Relaxed crystal structures

Mg2Pt (P4/nmm), relaxed in r2SCAN:
{"group": "P4/nmm", "origin": 2, "cell": {"a": 3.98, "c": 6.966}, "sites": [["Mg", "2c", 0.25, 0.25, 0.3603], ["Mg", "2a", 0.75, 0.25, 0], ["Pt", "2c", 0.25, 0.25, 0.7462]]}

MgPdAl (P4/nmm), relaxed in r2SCAN:
{"group": "P4/nmm", "origin": 2, "cell": {"a": 3.859, "c": 7.021}, "sites": [["Mg", "2c", 0.25, 0.25, 0.3622], ["Al", "2a", 0.75, 0.25, 0], ["Pd", "2c", 0.25, 0.25, 0.7673]]}

Mg2Hg (P4/nmm), relaxed in r2SCAN:
{"group": "P4/nmm", "origin": 2, "cell": {"a": 4.178, "c": 7.511}, "sites": [["Mg", "2c", 0.25, 0.25, 0.3564], ["Mg", "2a", 0.75, 0.25, 0], ["Hg", "2c", 0.25, 0.25, 0.7304]]}

LiMgPd (P4/nmm), relaxed in r2SCAN:
{"group": "P4/nmm", "origin": 2, "cell": {"a": 3.703, "c": 7.204}, "sites": [["Mg", "2c", 0.25, 0.25, 0.3566], ["Li", "2a", 0.75, 0.25, 0], ["Pd", "2c", 0.25, 0.25, 0.7343]]}

MgPdZn (P4/nmm), relaxed in PBEsol:
{"group": "P4/nmm", "origin": 2, "cell": {"a": 3.737, "c": 7.03}, "sites": [["Mg", "2c", 0.25, 0.25, 0.3553], ["Zn", "2a", 0.75, 0.25, 0], ["Pd", "2c", 0.25, 0.25, 0.7447]]}

MgPdCd (P4/nmm), relaxed in PBEsol:
{"group": "P4/nmm", "origin": 2, "cell": {"a": 4.16, "c": 6.583}, "sites": [["Mg", "2c", 0.25, 0.25, 0.2735], ["Pd", "2a", 0.75, 0.25, 0], ["Cd", "2c", 0.25, 0.25, 0.7178]]}

MgPdAl (P4/nmm), relaxed in r2SCAN:
{"group": "P4/nmm", "origin": 2, "cell": {"a": 4.213, "c": 6.216}, "sites": [["Mg", "2c", 0.25, 0.25, 0.3122], ["Pd", "2a", 0.75, 0.25, 0], ["Al", "2c", 0.25, 0.25, 0.7753]]}

CaMgPd (P4/nmm), relaxed in PBEsol:
{"group": "P4/nmm", "origin": 2, "cell": {"a": 4.203, "c": 7.556}, "sites": [["Ca", "2c", 0.25, 0.25, 0.3543], ["Mg", "2a", 0.75, 0.25, 0], ["Pd", "2c", 0.25, 0.25, 0.7705]]}

SrMgPd (P4/nmm), relaxed in r2SCAN:
{"group": "P4/nmm", "origin": 2, "cell": {"a": 4.377, "c": 8.037}, "sites": [["Sr", "2c", 0.25, 0.25, 0.3426], ["Mg", "2a", 0.75, 0.25, 0], ["Pd", "2c", 0.25, 0.25, 0.7931]]}

SrMgPd (P4/nmm), relaxed in PBEsol:
{"group": "P4/nmm", "origin": 2, "cell": {"a": 4.341, "c": 7.883}, "sites": [["Sr", "2c", 0.25, 0.25, 0.3458], ["Mg", "2a", 0.75, 0.25, 0], ["Pd", "2c", 0.25, 0.25, 0.7874]]}

CaMgCd (P4/nmm), relaxed in PBEsol:
{"group": "P4/nmm", "origin": 2, "cell": {"a": 4.458, "c": 8.051}, "sites": [["Ca", "2c", 0.25, 0.25, 0.3498], ["Mg", "2a", 0.75, 0.25, 0], ["Cd", "2c", 0.25, 0.25, 0.7576]]}

CaMgCd (P4/nmm), relaxed in r2SCAN:
{"group": "P4/nmm", "origin": 2, "cell": {"a": 4.502, "c": 8.122}, "sites": [["Ca", "2c", 0.25, 0.25, 0.3479], ["Mg", "2a", 0.75, 0.25, 0], ["Cd", "2c", 0.25, 0.25, 0.7585]]}
